Relaxed structures from a DFT study of an N vacancy near the interface of Si3N4 on the polar faces of GaN

They can include metastable forms and reference structures, such as a clean host or a free molecule. Learned potentials proposed many of the starting structures, and made any amorphous part.

A periodic cell (Ga75H21N145Si50, net moment 1 μB), relaxed in r2SCAN:
291
Lattice="11.4786 0 0 -0.4415 11.4701 0 -0.2932 -0.2245 23.9293" pbc="T T T"
H 7.22 10.377 0.01
N 10.238 1.141 0.293
N 6.519 2.031 0.536
N 0.074 6.591 0.538
N 0.797 3.473 0.678
N 9.211 4.426 0.673
N 1.746 0.432 0.771
N 6.213 5.049 0.82
N 3.106 5.779 0.837
N 2.179 8.834 0.835
N 10.564 9.633 0.779
N 4.291 11.033 0.803
N 3.988 2.713 0.91
N 8.341 7.403 0.933
N 5.286 8.093 0.909
N 7.4 10.462 0.999
Ga 8.714 2.459 1.184
Ga 0.423 1.639 1.281
Ga 2.63 4.039 1.285
Ga 10.184 7.836 1.342
Ga 9.238 10.988 1.285
Ga 6.483 0.309 1.434
Ga 11.014 4.813 1.365
Ga 4.782 6.29 1.425
Ga 1.813 7.004 1.36
Ga 0.871 10.191 1.358
Ga 3.399 0.92 1.452
Ga 7.931 5.611 1.498
Ga 3.915 9.31 1.529
Ga 7.017 8.653 1.553
Ga 5.71 3.362 1.688
N 0.361 1.732 3.281
N 8.773 2.53 3.299
N 2.588 3.994 3.314
N 10.999 4.816 3.296
N 1.718 7.086 3.343
N 10.139 7.852 3.306
N 0.837 10.132 3.339
N 9.233 10.946 3.277
N 6.539 0.247 3.379
N 3.482 0.954 3.41
N 7.912 5.583 3.412
N 4.838 6.326 3.397
N 3.923 9.369 3.437
N 5.698 3.301 3.539
N 7.017 8.638 3.461
Ga 1.686 0.455 3.977
Ga 10.096 1.252 3.963
Ga 7.05 2 4.047
Ga 3.881 2.744 4.037
Ga 0.834 3.499 3.952
Ga 9.241 4.28 3.988
Ga 3.038 5.784 3.955
Ga -0.029 6.589 3.995
Ga 8.383 7.372 4.025
Ga 2.129 8.861 4.021
Ga 10.55 9.659 3.958
Ga 7.469 10.456 3.991
Ga 6.149 5.1 4.096
Ga 5.247 8.097 4.07
Ga 4.352 11.172 4.059
N 10.106 1.232 5.942
N 0.827 3.51 5.925
N 9.233 4.289 5.946
N 3.035 5.801 5.933
N -0.053 6.582 5.948
N 10.541 9.656 5.924
N 7.46 10.43 5.949
N 1.697 0.462 5.953
N 7.018 1.989 5.987
N 3.907 2.752 5.986
N 6.136 5.057 6.014
N 8.358 7.363 5.965
N 5.239 8.104 6.001
N 2.137 8.879 5.969
N 4.356 11.169 6.002
Ga 6.568 0.208 6.624
Ga 3.453 0.972 6.623
Ga 0.39 1.738 6.614
Ga 8.787 2.503 6.596
Ga 5.678 3.257 6.609
Ga 2.581 4.029 6.602
Ga 11.002 4.789 6.585
Ga 7.913 5.572 6.587
Ga 4.785 6.313 6.616
Ga 1.724 7.084 6.583
Ga 10.124 7.886 6.595
Ga 7.017 8.639 6.581
Ga 3.901 9.379 6.612
Ga 0.817 10.158 6.617
Ga 9.227 10.921 6.6
N 8.769 2.501 8.549
N 11.006 4.792 8.541
N 7.892 5.573 8.519
N 1.725 7.09 8.53
N 10.12 7.909 8.548
N 7.004 8.634 8.525
N 6.553 0.195 8.578
N 3.452 0.971 8.58
N 0.397 1.732 8.593
N 5.671 3.243 8.558
N 2.583 4.022 8.562
N 4.79 6.295 8.56
N 3.897 9.362 8.553
N 0.824 10.154 8.59
N 9.22 10.912 8.566
Ga 9.218 4.305 9.133
Ga -0.045 6.603 9.137
Ga 8.345 7.364 9.127
Ga 5.239 8.089 9.147
Ga 10.096 1.229 9.198
Ga 7 1.983 9.196
Ga 3.902 2.754 9.225
Ga 0.84 3.515 9.246
Ga 6.135 5.024 9.165
Ga 3.016 5.803 9.207
Ga 2.139 8.861 9.22
Ga 7.452 10.401 9.198
Ga 4.321 11.144 9.185
Ga 1.713 0.447 9.284
Ga 10.553 9.684 9.282
N 8.347 7.381 11.041
N 10.067 1.24 11.14
N 9.203 4.34 11.056
N 6.145 4.985 11.116
N -0.057 6.635 11.058
N 5.246 8.046 11.083
N 4.278 11.093 11.121
N 6.995 1.959 11.165
N 3.899 2.757 11.181
N 0.831 3.525 11.245
N 3.005 5.799 11.154
N 2.147 8.832 11.178
N 7.431 10.394 11.165
N 1.722 0.429 11.269
N 10.557 9.744 11.318
Ga 6.477 0.154 11.727
Ga 8.777 2.563 11.699
Ga 10.964 4.867 11.656
Ga 7.876 5.623 11.716
Ga 4.798 6.248 11.713
Ga 10.094 7.899 11.734
Ga 6.998 8.587 11.71
Ga 5.672 3.218 11.785
Ga 1.676 7.051 11.819
Ga 3.931 9.28 11.756
Ga 3.493 0.965 11.869
Ga 0.354 1.709 11.857
Ga 2.605 4.05 11.935
Ga 9.128 10.999 11.873
Ga 0.931 10.103 12.01
H 0.213 1.508 13.395
H 3.777 1.123 13.456
N 6.09 -0.022 13.559
N 8.935 2.945 13.552
N 10.79 5.195 13.586
N 8.078 5.77 13.633
N 5.005 6.087 13.611
N 9.992 7.816 13.632
N 6.974 8.273 13.598
N 1.397 7.124 13.74
N 4.053 8.67 13.747
N 2.952 4.251 13.813
N 9.01 -0.015 13.938
N 5.573 3.124 13.877
H -0.016 4.531 14.006
N 1.574 9.815 13.957
H 6.545 3.365 14.104
Si 9.145 4.566 14.082
Si 8.394 7.412 14.149
H 4.262 9.607 14.127
Si 5.486 7.597 14.199
Si -0.222 6.831 14.263
H 0.443 2.651 14.443
Si 4.555 4.633 14.37
Si 2.379 8.33 14.487
H 9.314 10.96 14.483
Si 5.573 1.31 14.583
Si 6.947 11.161 14.631
Si 8.818 1.705 14.71
N 0.546 3.387 15.146
N 7.24 1.361 15.287
Si 2.17 3.882 15.278
Si 0.899 10.594 15.25
N 1.518 0.8 15.533
N 9.199 4.318 15.749
N 10.669 10.631 15.655
N 4.637 0.438 15.923
N 10.087 1.825 15.898
N 3.351 2.714 15.881
N 5.675 7.632 15.91
N 8.456 7.845 15.856
N 6.577 10.159 15.942
N -0.39 6.777 16.01
N 4.701 4.806 16.106
Si 10.61 3.447 16.167
N 2.789 8.033 16.177
Si -0.117 0.789 16.267
Si 3.008 1.155 16.329
H 9.045 5.11 16.36
N 1.951 5.237 16.4
Si 7.021 8.566 16.444
Si 9.8 7.571 16.887
Si 4.356 7.908 16.908
N 1.283 10.019 16.892
Si 5.249 10.843 16.931
Si 4.523 3.321 17.005
H 6.394 2.029 17.104
Si 0.502 5.744 17.149
Si 3.435 5.366 17.22
Si -0.372 10.182 17.279
N 4.234 9.555 17.549
N 11.076 4.198 17.605
Si 2.496 9.162 17.621
N 5.668 2.339 17.756
H 6.801 6.043 17.842
N 10.301 8.898 17.92
N -0.157 0.299 17.983
N 2.596 1.313 17.999
N 9.397 6.424 18.081
N 4.048 6.676 18.108
N 6.799 0.092 18.197
N 3.48 3.976 18.226
N 7.054 8.732 18.155
H 1.952 0.618 18.353
H 8.717 2.156 18.534
N 0.613 6.743 18.586
Si 7.925 5.993 18.79
Si 7.33 10.327 18.875
N 9.603 2.196 19.033
Si 2.688 2.701 19.005
Si 10.044 3.876 19.027
Si 5.872 1.25 19.185
N 8.346 4.423 19.318
Si 10.297 0.666 19.355
Si 10.571 6.498 19.362
N 2.087 8.874 19.362
N 8.94 10.639 19.438
Si 10.093 9.285 19.617
Si 6.477 8.096 19.725
Si 4.26 6.246 19.83
Si 1.604 7.275 19.949
N 4.902 -0.07 20.002
N 1.324 3.014 20.042
N 10.925 4.958 20.055
N 3.829 2.313 20.207
N 5.412 4.885 20.202
N 2.553 5.85 20.278
N 7.504 6.853 20.25
N 9.912 7.761 20.307
N 4.87 7.886 20.279
N 6.597 9.729 20.315
N 6.438 2.449 20.394
Si 7.132 4.036 20.438
Si 1.125 4.652 20.602
N -0.057 9.908 20.572
Si 1.675 10.102 20.641
N 2.083 0.388 20.774
Si 4.943 3.351 20.824
Si 4.738 9.697 20.803
Si 3.746 0.776 20.919
N 10.857 0.899 21.039
H -0.449 10.719 21.071
Si 0.939 1.66 21.164
Si 8.717 7.361 21.468
H 0.141 8.174 21.545
N 0.716 7.332 21.57
N 3.096 9.843 21.709
Si 7.221 10.036 21.919
H 7.467 0.861 21.967
N 8.273 0.241 22.09
N 7.411 4.377 22.154
N 0.77 4.727 22.301
N 8.216 8.73 22.317
Si 9.719 1.204 22.433
N 9.966 3.003 22.446
N 9.589 6.029 22.361
N 5.503 10.006 22.421
N 4.235 0.864 22.548
N 4.823 3.558 22.519
H 5.507 6.161 22.604
Si -0.123 6.181 22.657
Si 8.98 4.414 22.828
Si 0.238 3.194 22.866
Si 5.916 4.796 22.985
Si 4.048 10.697 22.991
Si 4.745 2.151 23.481
H 1.965 8.608 23.743
H 10.201 9.401 23.687
H 7.993 7.324 23.849
H 5.018 7.937 23.819

A periodic cell (Ga75H21N145Si50, charge +3), relaxed in r2SCAN:
291
Lattice="11.4786 0 0 -0.4415 11.4701 0 -0.2932 -0.2245 23.9293" pbc="T T T"
H 7.358 10.296 0.011
N 10.204 1.252 0.371
N 0.055 6.598 0.507
N 9.257 4.39 0.646
N 2.963 5.511 0.709
N 10.588 9.633 0.747
N 1.783 0.439 0.769
N 7.073 1.947 0.822
N 1.037 3.592 0.821
N 6.192 4.997 0.786
N 2.21 8.79 0.802
N 4.331 11.072 0.8
N 8.347 7.351 0.909
N 5.258 8.026 0.869
N 4.028 2.68 1.006
N 7.462 10.38 1.008
Ga 0.483 1.719 1.207
Ga 8.831 2.495 1.214
Ga 11.054 4.793 1.338
Ga 1.777 6.975 1.346
Ga 10.17 7.836 1.335
Ga 0.891 10.179 1.342
Ga 9.283 10.979 1.299
Ga 6.58 0.245 1.446
Ga 4.755 6.201 1.357
Ga 3.452 0.871 1.505
Ga 5.846 3.178 1.493
Ga 7.935 5.56 1.464
Ga 7.02 8.584 1.538
Ga 3.947 9.31 1.489
Ga 2.74 3.891 1.815
N 8.849 2.489 3.244
N 0.415 1.734 3.251
N 11.024 4.793 3.285
N 4.8 6.274 3.316
N 1.752 7.04 3.302
N 10.157 7.83 3.287
N 0.863 10.116 3.312
N 9.267 10.924 3.273
N 6.574 0.182 3.393
N 3.515 0.928 3.438
N 5.732 3.244 3.426
N 7.92 5.539 3.375
N 7.03 8.586 3.439
N 3.944 9.341 3.398
N 2.647 3.975 3.63
Ga 1.71 0.443 3.983
Ga 10.155 1.224 3.955
Ga 7.091 1.967 3.984
Ga 0.808 3.47 4.031
Ga 9.262 4.251 3.965
Ga 6.146 5.03 4.023
Ga -0.017 6.562 3.985
Ga 8.397 7.326 4.006
Ga 5.258 8.054 4.032
Ga 2.154 8.845 3.996
Ga 10.577 9.634 3.952
Ga 7.5 10.405 3.991
Ga 4.008 2.672 4.132
Ga 3.064 5.816 4.076
Ga 4.391 11.125 4.065
N 10.136 1.21 5.926
N 7.052 1.968 5.943
N 9.251 4.261 5.917
N -0.03 6.563 5.933
N 8.378 7.333 5.941
N 2.155 8.856 5.943
N 10.566 9.634 5.91
N 7.488 10.398 5.94
N 1.719 0.445 5.952
N 3.955 2.715 6.045
N 0.834 3.488 5.973
N 6.143 5.029 5.958
N 3.054 5.803 5.997
N 5.255 8.069 5.964
N 4.378 11.137 6.001
Ga 6.597 0.189 6.6
Ga 3.477 0.932 6.641
Ga 0.408 1.709 6.635
Ga 8.812 2.477 6.58
Ga 5.73 3.234 6.615
Ga 2.606 4.002 6.615
Ga 11.007 4.777 6.593
Ga 7.922 5.543 6.553
Ga 4.824 6.292 6.624
Ga 1.729 7.081 6.606
Ga 10.137 7.865 6.58
Ga 7.034 8.61 6.559
Ga 3.923 9.345 6.598
Ga 0.838 10.138 6.609
Ga 9.251 10.899 6.588
N 8.789 2.486 8.534
N 11.015 4.784 8.543
N 7.905 5.556 8.491
N 1.733 7.082 8.541
N 10.131 7.895 8.533
N 7.015 8.616 8.504
N 3.911 9.343 8.54
N 6.571 0.182 8.559
N 3.467 0.953 8.592
N 0.414 1.715 8.604
N 5.699 3.23 8.56
N 2.599 4.008 8.571
N 4.812 6.28 8.561
N 0.841 10.142 8.585
N 9.239 10.901 8.553
Ga 9.227 4.291 9.12
Ga -0.04 6.594 9.136
Ga 8.355 7.348 9.104
Ga 5.257 8.078 9.135
Ga 10.109 1.215 9.193
Ga 7.024 1.965 9.185
Ga 3.924 2.741 9.212
Ga 0.85 3.505 9.24
Ga 6.158 5.012 9.157
Ga 3.031 5.793 9.196
Ga 2.152 8.853 9.216
Ga 7.47 10.384 9.17
Ga 4.343 11.126 9.166
Ga 1.728 0.433 9.289
Ga 10.566 9.67 9.263
N 9.208 4.335 11.048
N 8.354 7.376 11.026
N 10.08 1.238 11.137
N 6.157 4.983 11.11
N -0.053 6.631 11.059
N 5.254 8.043 11.075
N 7.446 10.384 11.142
N 4.291 11.085 11.109
N 7.007 1.949 11.159
N 3.913 2.755 11.183
N 0.838 3.524 11.245
N 3.016 5.797 11.153
N 2.152 8.828 11.179
N 1.738 0.429 11.287
N 10.566 9.738 11.308
Ga 10.966 4.863 11.643
Ga 6.496 0.14 11.697
Ga 8.787 2.558 11.689
Ga 7.886 5.623 11.695
Ga 4.814 6.248 11.687
Ga 10.096 7.897 11.716
Ga 7.007 8.585 11.69
Ga 3.938 9.276 11.735
Ga 3.518 0.959 11.842
Ga 5.692 3.217 11.763
Ga 1.679 7.048 11.803
Ga 9.138 10.993 11.849
Ga 0.36 1.71 11.858
Ga 2.612 4.045 11.9
Ga 0.93 10.101 11.992
H 0.21 1.537 13.401
N 6.097 -0.048 13.529
H 3.895 1.159 13.46
N 8.924 2.952 13.546
N 10.777 5.199 13.582
N 8.069 5.786 13.625
N 5.01 6.094 13.598
N 9.982 7.811 13.623
N 6.965 8.289 13.591
N 1.396 7.113 13.741
N 4.041 8.67 13.74
N 2.958 4.278 13.82
N 9.007 -0.012 13.931
N 5.575 3.137 13.871
H -0.037 4.53 13.996
N 1.549 9.803 13.963
H 6.55 3.363 14.101
Si 9.133 4.57 14.074
Si 8.38 7.43 14.146
H 4.25 9.612 14.11
Si 5.478 7.619 14.187
Si -0.235 6.826 14.26
H 0.428 2.672 14.448
Si 4.586 4.638 14.363
Si 5.544 1.298 14.509
Si 2.372 8.335 14.474
H 9.309 10.963 14.471
Si 6.944 11.159 14.613
Si 8.803 1.704 14.691
N 0.527 3.403 15.161
N 7.215 1.359 15.25
Si 2.134 3.933 15.288
Si 0.879 10.593 15.251
N 1.504 0.805 15.513
N 9.176 4.334 15.747
N 10.652 10.642 15.671
N 4.619 0.463 15.886
N 10.065 1.834 15.898
N 3.319 2.767 15.867
N 5.661 7.646 15.9
N 8.443 7.867 15.854
N 6.555 10.173 15.935
N -0.408 6.786 16.013
N 4.705 4.838 16.096
Si 10.578 3.457 16.173
N 2.78 8.045 16.173
Si -0.133 0.806 16.254
Si 3.004 1.178 16.268
H 9.016 5.13 16.349
N 1.929 5.268 16.412
Si 7.004 8.582 16.439
Si 9.781 7.584 16.886
Si 4.352 7.933 16.903
N 1.265 10.04 16.906
Si 5.23 10.874 16.906
Si 4.537 3.353 16.981
H 6.377 2.033 17.066
Si 3.432 5.407 17.2
Si 0.46 5.748 17.156
Si -0.389 10.196 17.29
N 4.205 9.586 17.535
N 11.041 4.199 17.624
Si 2.475 9.164 17.608
N 5.662 2.352 17.728
H 6.772 6.046 17.79
N 2.609 1.356 17.941
N 10.282 8.911 17.932
N -0.181 0.322 17.998
N 9.367 6.437 18.08
N 4.032 6.708 18.104
N 6.78 0.111 18.185
N 3.477 4.005 18.191
N 7.01 8.747 18.152
H 2.045 0.602 18.304
H 8.692 2.17 18.401
N 0.559 6.73 18.601
Si 7.877 6.006 18.757
Si 7.279 10.332 18.875
N 9.523 2.196 18.989
Si 2.707 2.73 18.951
Si 9.975 3.878 19.036
Si 5.889 1.284 19.178
Si 10.193 0.671 19.308
N 8.311 4.452 19.318
N 2.051 8.851 19.345
Si 10.518 6.501 19.376
N 8.892 10.641 19.448
Si 10.046 9.289 19.617
Si 6.419 8.117 19.722
Si 4.233 6.272 19.826
Si 1.563 7.257 19.941
N 4.906 -0.003 20.009
N 1.29 3.003 20.015
N 10.887 4.945 20.08
N 3.763 2.364 20.21
N 5.376 4.921 20.151
N 7.452 6.871 20.215
N 2.517 5.833 20.255
N 9.844 7.768 20.314
N 4.815 7.921 20.293
N 6.546 9.745 20.316
N 6.393 2.501 20.378
N 2.063 0.346 20.518
Si 7.106 4.076 20.452
Si 1.069 4.649 20.608
N -0.098 9.893 20.592
Si 1.648 10.055 20.593
Si 0.869 1.5 20.682
Si 4.912 3.394 20.79
Si 4.705 9.759 20.814
Si 3.699 0.802 20.868
N 10.822 0.946 21.036
H -0.492 10.652 21.154
N 0.65 7.349 21.538
Si 8.636 7.347 21.468
H 0.099 8.206 21.504
N 3.048 9.937 21.686
Si 7.163 10.049 21.927
N 8.268 0.196 22.14
N 7.289 4.529 22.141
N 9.504 2.938 22.214
H 7.448 0.797 22.28
N 0.798 4.808 22.3
N 9.531 6.017 22.335
N 8.109 8.701 22.317
Si 9.609 1.303 22.44
N 5.434 10.148 22.407
N 4.695 3.646 22.469
N 3.922 0.999 22.557
Si -0.211 6.204 22.631
H 5.319 6.2 22.653
Si 8.888 4.381 22.778
Si 5.813 4.84 22.969
Si 3.983 10.857 22.989
Si 3.603 2.564 23.211
Si 1.757 4.077 23.474
H 1.979 8.577 23.709
H 10.221 9.395 23.656
H 7.993 7.278 23.828
H 5.01 7.888 23.78

A periodic cell (Ga75H21N145Si50, net moment 1 μB), relaxed in r2SCAN:
291
Lattice="11.4786 0 0 -0.4415 11.4701 0 -0.2932 -0.2245 23.9293" pbc="T T T"
H 7.341 10.361 0.023
N 10.176 1.233 0.411
N 0.088 6.57 0.506
N 0.932 3.474 0.732
N 9.236 4.395 0.66
N 1.763 0.448 0.769
N 7.033 1.977 0.799
N 6.188 5.034 0.793
N 2.214 8.842 0.816
N 10.591 9.632 0.76
N 4.328 11.096 0.807
N 3.121 5.758 0.861
N 8.36 7.37 0.919
N 5.307 8.093 0.913
N 3.986 2.724 0.962
N 7.459 10.418 1.021
Ga 8.798 2.493 1.194
Ga 0.427 1.647 1.294
Ga 11.043 4.79 1.298
Ga 1.829 7.009 1.339
Ga 10.196 7.821 1.319
Ga 0.897 10.193 1.345
Ga 9.279 10.983 1.306
Ga 4.801 6.284 1.449
Ga 6.569 0.287 1.451
Ga 3.425 0.905 1.487
Ga 5.825 3.219 1.479
Ga 2.685 4.082 1.531
Ga 7.932 5.575 1.458
Ga 3.956 9.338 1.505
Ga 7.05 8.625 1.552
N 0.4 1.73 3.294
N 8.839 2.497 3.251
N 11.034 4.798 3.254
N 1.738 7.084 3.329
N 10.16 7.838 3.286
N 0.861 10.131 3.325
N 9.265 10.931 3.289
N 6.57 0.2 3.405
N 3.51 0.95 3.424
N 5.72 3.274 3.416
N 2.622 4.002 3.443
N 7.931 5.553 3.379
N 4.855 6.321 3.407
N 3.946 9.365 3.419
N 7.046 8.614 3.459
Ga 9.271 4.257 3.945
Ga 1.713 0.45 3.986
Ga 10.134 1.235 3.97
Ga 7.074 1.993 3.972
Ga 3.958 2.732 4.046
Ga 0.84 3.492 3.981
Ga 6.161 5.047 4.039
Ga 3.064 5.816 4.002
Ga -0.009 6.571 3.972
Ga 8.402 7.339 4.006
Ga 2.153 8.86 4.007
Ga 10.578 9.641 3.952
Ga 7.499 10.429 4.001
Ga 5.273 8.091 4.063
Ga 4.384 11.157 4.063
N 10.127 1.22 5.941
N 7.042 1.984 5.94
N 0.839 3.503 5.939
N 9.253 4.272 5.909
N -0.036 6.571 5.93
N 8.376 7.346 5.948
N 10.562 9.643 5.917
N 1.715 0.455 5.955
N 3.937 2.742 5.989
N 6.15 5.038 5.975
N 3.052 5.807 5.957
N 5.257 8.098 5.995
N 2.155 8.873 5.957
N 7.485 10.414 5.954
N 4.372 11.159 6.003
Ga 6.591 0.206 6.601
Ga 3.473 0.964 6.622
Ga 0.406 1.729 6.619
Ga 8.8 2.492 6.577
Ga 5.71 3.245 6.597
Ga 2.603 4.021 6.597
Ga 11.01 4.783 6.578
Ga 7.925 5.552 6.556
Ga 4.815 6.303 6.606
Ga 1.733 7.084 6.585
Ga 10.138 7.872 6.583
Ga 7.036 8.625 6.574
Ga 3.918 9.369 6.609
Ga 0.835 10.149 6.614
Ga 9.248 10.908 6.597
N 8.778 2.496 8.533
N 5.686 3.237 8.546
N 11.011 4.789 8.532
N 7.901 5.564 8.494
N 4.804 6.288 8.55
N 1.73 7.088 8.528
N 10.128 7.903 8.536
N 7.013 8.626 8.517
N 3.905 9.356 8.548
N 6.564 0.193 8.561
N 3.461 0.967 8.576
N 0.405 1.727 8.592
N 2.592 4.018 8.555
N 0.832 10.149 8.585
N 9.232 10.907 8.561
Ga 9.224 4.299 9.123
Ga -0.041 6.599 9.134
Ga 8.352 7.354 9.114
Ga 5.249 8.083 9.138
Ga 10.102 1.225 9.192
Ga 7.01 1.977 9.188
Ga 3.913 2.751 9.216
Ga 0.848 3.513 9.238
Ga 6.147 5.018 9.155
Ga 3.026 5.8 9.196
Ga 2.146 8.858 9.219
Ga 7.46 10.396 9.185
Ga 4.333 11.14 9.174
Ga 1.722 0.442 9.28
Ga 10.561 9.678 9.276
N 9.202 4.34 11.046
N 8.347 7.379 11.029
N 10.067 1.241 11.133
N 6.146 4.985 11.106
N 3.005 5.801 11.143
N -0.06 6.634 11.053
N 5.245 8.046 11.074
N 4.279 11.093 11.109
N 6.996 1.958 11.157
N 3.9 2.758 11.171
N 0.829 3.526 11.235
N 2.145 8.832 11.176
N 7.43 10.393 11.154
N 1.722 0.428 11.261
N 10.556 9.743 11.311
Ga 6.476 0.154 11.719
Ga 8.776 2.564 11.693
Ga 10.962 4.867 11.651
Ga 7.875 5.624 11.709
Ga 4.798 6.248 11.702
Ga 10.091 7.899 11.729
Ga 6.997 8.586 11.699
Ga 3.93 9.282 11.746
Ga 0.355 1.71 11.85
Ga 5.672 3.219 11.777
Ga 1.674 7.05 11.814
Ga 3.493 0.965 11.86
Ga 2.603 4.051 11.923
Ga 9.125 10.999 11.866
Ga 0.928 10.105 12.006
H 3.762 1.123 13.445
H 0.214 1.513 13.387
N 6.078 -0.017 13.548
N 8.923 2.951 13.544
N 10.779 5.199 13.581
N 8.068 5.778 13.626
N 4.995 6.094 13.602
N 9.979 7.822 13.626
N 6.961 8.28 13.589
N 1.383 7.129 13.734
N 4.038 8.677 13.738
N 2.931 4.265 13.802
N 8.997 -0.011 13.931
N 5.558 3.132 13.869
H -0.032 4.535 14.007
N 1.548 9.819 13.958
H 6.528 3.377 14.103
Si 9.133 4.572 14.076
Si 8.38 7.421 14.145
H 4.247 9.614 14.118
Si 5.472 7.606 14.19
Si -0.237 6.836 14.258
H 0.418 2.656 14.45
Si 4.535 4.643 14.359
Si 2.361 8.338 14.478
H 9.297 10.966 14.481
Si 5.566 1.319 14.572
Si 6.933 11.168 14.624
Si 8.803 1.711 14.703
N 0.522 3.394 15.151
N 7.225 1.369 15.276
Si 2.146 3.895 15.267
Si 0.87 10.592 15.255
N 1.494 0.798 15.525
N 9.179 4.325 15.743
N 10.642 10.634 15.668
N 4.622 0.449 15.908
N 10.072 1.828 15.884
N 3.329 2.724 15.861
N 5.657 7.648 15.901
N 8.437 7.86 15.852
N 6.558 10.174 15.94
N -0.415 6.783 16.006
N 4.676 4.82 16.095
Si 10.581 3.447 16.172
N 2.77 8.048 16.166
Si -0.139 0.796 16.266
Si 2.992 1.163 16.301
H 9.017 5.112 16.356
N 1.922 5.249 16.391
Si 7.002 8.582 16.442
Si 9.777 7.581 16.886
Si 4.336 7.927 16.896
N 1.252 10.021 16.9
Si 5.23 10.861 16.928
Si 4.498 3.331 16.989
H 6.392 2.062 17.11
Si 0.47 5.746 17.146
Si 3.41 5.382 17.206
Si -0.4 10.193 17.294
N 4.208 9.572 17.544
N 11.047 4.192 17.615
Si 2.473 9.167 17.617
N 5.644 2.355 17.745
H 6.789 6.026 17.798
N 10.267 8.91 17.933
N -0.178 0.319 17.993
N 2.585 1.314 17.97
N 9.371 6.427 18.072
N 4.022 6.696 18.092
N 6.774 0.107 18.201
N 3.444 3.983 18.203
N 7.023 8.751 18.153
H 1.962 0.607 18.334
N 0.574 6.754 18.575
Si 7.894 5.99 18.769
Si 7.299 10.341 18.883
N 9.57 2.197 19.025
Si 2.65 2.705 18.966
Si 10.006 3.872 19.037
Si 5.862 1.282 19.182
H 8.596 2.2 19.312
Si 10.273 0.67 19.363
N 8.322 4.443 19.354
Si 10.535 6.507 19.359
N 2.053 8.875 19.361
N 8.911 10.649 19.46
Si 10.056 9.283 19.635
Si 6.436 8.109 19.72
Si 4.226 6.277 19.814
Si 1.565 7.272 19.938
N 4.892 -0.027 20.007
N 1.264 3.005 19.993
N 10.903 4.972 20.055
N 3.763 2.341 20.197
N 5.37 4.926 20.151
N 2.521 5.849 20.239
N 7.458 6.855 20.218
N 9.864 7.755 20.314
N 4.826 7.916 20.28
N 6.562 9.736 20.32
N 6.385 2.51 20.386
Si 7.077 4.109 20.466
Si 1.088 4.65 20.547
N -0.095 9.889 20.601
Si 1.636 10.099 20.625
N 2.032 0.387 20.663
Si 4.888 3.398 20.769
Si 4.707 9.737 20.814
Si 3.689 0.783 20.87
N 10.834 0.882 21.085
Si 0.898 1.637 21.085
H -0.484 10.704 21.103
Si 8.664 7.318 21.465
H 0.097 8.133 21.548
N 0.678 7.294 21.556
N 3.063 9.915 21.701
Si 7.181 10.018 21.93
N 8.262 0.173 22.164
N 9.518 2.924 22.238
N 7.255 4.521 22.166
N 0.817 4.693 22.266
N 9.548 5.976 22.343
N 8.128 8.67 22.32
H 7.447 0.746 22.408
Si 9.62 1.284 22.415
N 4.612 3.689 22.448
N 5.453 10.099 22.418
N 4.036 0.974 22.545
Si -0.166 6.12 22.629
H 5.302 6.228 22.647
Si 8.868 4.347 22.785
Si 1.124 3.189 22.992
Si 5.769 4.867 22.977
Si 4.012 10.823 22.991
Si 3.667 2.498 23.188
H 1.992 8.621 23.724
H 10.23 9.405 23.668
H 8 7.308 23.838
H 5.042 7.918 23.822
